Relaxed surfaces of KBi2 (Fd-3m)

Miller indices refer to the conventional cell with roughly a = 9.6 Å. A slab's termination, or an adsorbate's site, needn't be the most stable one. Unless it was free, the lattice is the bulk crystal's, which may come from another functional.

A (111) slab (24 Bi and 12 K atoms), relaxed in r2SCAN:
36
Lattice="6.7343 0 0 0 11.6641 0 0 0 32.0555" pbc="T T F"
Bi 1.684 1.032 7.946
K 5.051 2.87 8.497
K 1.684 8.719 8.673
Bi 1.684 2.93 10.384
Bi 3.371 11.635 10.388
Bi 6.731 11.635 10.388
Bi 3.445 5.793 10.584
Bi 6.656 5.793 10.584
Bi 5.051 8.743 10.607
K 5.051 2.865 12.595
K 1.684 8.736 12.625
Bi 1.684 4.959 13.259
Bi 5.051 10.549 13.263
K 1.684 0.965 13.923
K 5.051 6.778 14.004
Bi 5.051 0.972 16.028
Bi 0.017 3.873 16.032
Bi 3.35 3.873 16.032
Bi 1.684 6.804 16.028
Bi 0.017 9.736 16.024
Bi 3.35 9.736 16.024
K 1.684 0.979 18.133
K 5.051 6.83 18.052
Bi 5.051 3.059 18.792
Bi 1.684 8.649 18.797
K 1.684 4.872 19.43
K 5.051 10.743 19.46
Bi 5.051 4.865 21.448
Bi 3.445 7.815 21.471
Bi 6.656 7.815 21.471
Bi 3.371 1.973 21.668
Bi 6.731 1.973 21.668
Bi 1.684 10.678 21.672
K 1.684 4.889 23.383
K 5.051 10.738 23.558
Bi 1.684 0.912 24.109

A (111) slab (12 Bi and 6 K atoms), relaxed in r2SCAN with the first 8 atoms held:
18
Lattice="6.7343 0 0 -3.3671 5.8321 0 0 0 31.3682" pbc="T T F"
K 1.684 2.916 12.591
Bi -1.684 4.86 13.279
K 5.051 0.972 13.966
Bi 1.684 0.972 16.028
Bi 0 3.888 16.028
Bi 3.367 3.888 16.028
K 5.051 0.972 18.09
Bi 1.684 2.916 18.777
Bi 5.051 0.972 7.936
K 1.684 2.916 8.352
Bi -1.684 2.926 10.393
Bi -3.359 5.827 10.393
Bi -0.008 5.827 10.393
K -1.684 4.86 19.384
Bi -0.058 1.91 21.449
Bi 3.425 1.91 21.449
Bi 1.684 4.927 21.449
K -1.684 4.86 23.213

A (331) slab (40 Bi and 20 K atoms), relaxed in r2SCAN:
60
Lattice="13.4685 0 0 3.3671 14.677 0 0 0 26.4844" pbc="T T F"
Bi 4.927 8.317 7.965
K 5.072 14.335 8.243
K 11.693 14.293 8.153
Bi 3.342 10.777 8.867
Bi 6.734 10.808 8.889
Bi 1.644 3.556 9.023
Bi 10.079 10.934 8.959
Bi 13.419 10.971 8.971
Bi 8.413 3.588 9.119
K 8.446 7.525 9.723
K 15.042 7.479 9.671
Bi 8.546 13.396 10.038
Bi 14.975 13.543 10.001
K 4.997 4.991 10.107
K 11.765 4.986 10.339
Bi 10.103 1.506 10.948
Bi 5.002 8.965 10.906
Bi 11.785 9.072 10.926
Bi 6.723 1.604 10.98
Bi 3.331 1.71 10.969
Bi 13.473 1.661 10.959
K 5.07 12.81 11.923
K 11.768 12.733 12.009
Bi 1.706 4.281 12.101
Bi 8.331 4.276 12.06
K 15.1 10.459 12.446
K 8.453 10.44 12.476
Bi 3.346 6.921 13.19
Bi 6.734 6.952 13.242
Bi 13.469 6.952 13.242
Bi 8.418 14.291 13.242
Bi 15.152 14.291 13.242
Bi 10.122 6.984 13.295
K 11.837 3.446 14.038
K 5.015 3.464 14.008
Bi 5.137 9.629 14.424
Bi 11.762 9.623 14.383
K 1.701 1.172 14.476
K 8.398 1.094 14.561
Bi 10.137 12.195 15.516
Bi 13.464 12.243 15.525
Bi 6.746 12.301 15.504
Bi 3.366 12.399 15.536
Bi 1.683 4.833 15.559
Bi 8.466 4.94 15.578
K 15.172 8.918 16.145
Bi 4.922 0.508 16.447
K 8.471 8.914 16.378
Bi 11.962 0.361 16.484
K 5.022 6.38 16.761
K 11.895 6.426 16.814
Bi 5.056 10.316 17.366
Bi 13.518 2.934 17.513
Bi 3.39 2.971 17.526
Bi 11.825 10.349 17.462
Bi 6.734 3.096 17.596
Bi 10.126 3.128 17.618
K 11.763 14.246 18.241
K 5.143 14.288 18.331
Bi 8.541 5.587 18.52

A (311) slab (40 Bi and 20 K atoms), relaxed in r2SCAN:
60
Lattice="11.6641 0 0 3.888 12.8952 0 0 0 29.9175" pbc="T T F"
Bi 4.795 7.42 8.032
K 8.828 2.716 8.793
K 10.856 8.956 8.935
Bi 5.768 0.089 9.318
Bi 2.059 6.464 9.284
Bi 7.46 6.526 9.294
Bi 3.005 9.644 9.255
Bi 11.6 0.083 9.359
Bi 12.568 3.257 9.355
K 4.688 3.843 9.526
K 6.676 10.396 9.526
Bi 12.585 12.194 10.502
Bi 10.717 5.409 10.618
K 2.851 0.906 11.834
K 4.765 7.379 11.849
Bi 6.775 1.455 11.938
Bi 3.833 11.198 11.935
Bi 1.883 4.701 12.014
Bi 7.651 4.764 12.007
Bi 9.635 11.21 11.969
Bi 8.594 7.96 12.052
K 10.658 2.061 12.496
K 12.615 8.533 12.532
Bi 4.852 3.879 13.488
Bi 6.793 10.222 13.55
K 10.665 5.618 14.552
K 12.622 11.966 14.591
Bi 1.845 2.951 14.933
Bi 9.599 9.367 14.936
Bi 7.898 2.943 14.981
Bi 2.916 6.155 14.959
Bi 3.987 9.358 14.985
Bi 4.86 12.602 14.959
K 4.875 0.343 15.327
K 6.831 6.691 15.366
Bi 10.703 2.087 16.368
Bi 12.644 8.43 16.43
K 4.882 3.776 17.386
K 6.838 10.248 17.422
Bi 7.861 1.099 17.948
Bi 8.902 4.349 17.866
Bi 9.845 7.545 17.911
Bi 3.949 7.608 17.903
Bi 2 1.111 17.982
Bi 10.721 10.854 17.979
K 12.731 4.93 18.069
K 14.645 11.403 18.084
Bi 6.779 6.9 19.299
Bi 4.911 0.115 19.415
K 10.82 1.913 20.392
K 12.808 8.466 20.391
Bi 3.773 5.845 20.634
Bi 10.036 5.783 20.623
Bi 4.928 9.052 20.563
Bi 5.896 12.226 20.559
Bi 11.728 12.22 20.6
Bi 2.827 2.665 20.662
K 6.641 3.353 20.982
K 8.668 9.593 21.124
Bi 12.701 4.889 21.885

A (110) slab (40 Bi and 20 K atoms), relaxed in r2SCAN:
60
Lattice="9.5237 0 0 0 13.4685 0 0 0 32.3957" pbc="T T F"
Bi 2.418 5.246 7.956
Bi 7.086 8.614 8.08
Bi 0.066 6.828 9.24
Bi 0.121 3.488 9.373
Bi 9.37 10.207 9.392
Bi 0.016 0.133 9.463
K 3.484 1.853 9.518
K 6.093 5.17 9.531
K 3.439 8.599 9.458
K 6.074 11.948 9.468
Bi 7.262 1.673 10.905
Bi 2.312 5.088 10.988
Bi 7.177 8.645 11.111
Bi 2.336 12.063 11.076
Bi 4.714 0.057 12.726
K 1.112 1.768 12.837
K 8.344 5.045 12.817
K 1.217 8.494 12.829
Bi 4.786 10.158 12.764
K 8.355 11.952 12.848
Bi 4.772 3.408 12.974
Bi 4.789 6.796 12.972
Bi 2.438 11.93 14.421
Bi 7.058 1.787 14.569
Bi 2.428 5.003 14.63
Bi 7.085 8.347 14.645
K 5.952 11.815 16.093
K 3.556 1.684 16.198
Bi 0.035 3.373 16.169
Bi 9.482 6.727 16.155
K 3.467 8.418 16.198
Bi 9.482 10.108 16.241
Bi 0.035 13.463 16.226
K 5.952 5.02 16.303
Bi 7.058 1.58 17.826
Bi 7.085 8.488 17.75
Bi 2.428 11.832 17.766
Bi 2.438 4.906 17.974
Bi 4.789 10.04 19.424
Bi 4.772 13.428 19.422
K 8.355 4.883 19.547
K 1.112 1.599 19.559
Bi 4.786 6.678 19.631
K 1.217 8.342 19.566
K 8.344 11.79 19.579
Bi 4.714 3.31 19.67
Bi 2.336 4.773 21.32
Bi 7.177 8.19 21.285
Bi 2.312 11.748 21.408
Bi 7.262 1.694 21.491
K 3.484 1.514 22.878
Bi 0.016 3.234 22.933
K 6.074 4.887 22.927
K 3.439 8.237 22.938
K 6.093 11.665 22.864
Bi 9.37 6.629 23.004
Bi 0.121 13.348 23.022
Bi 0.066 10.007 23.156
Bi 7.086 8.222 24.315
Bi 2.418 11.59 24.44
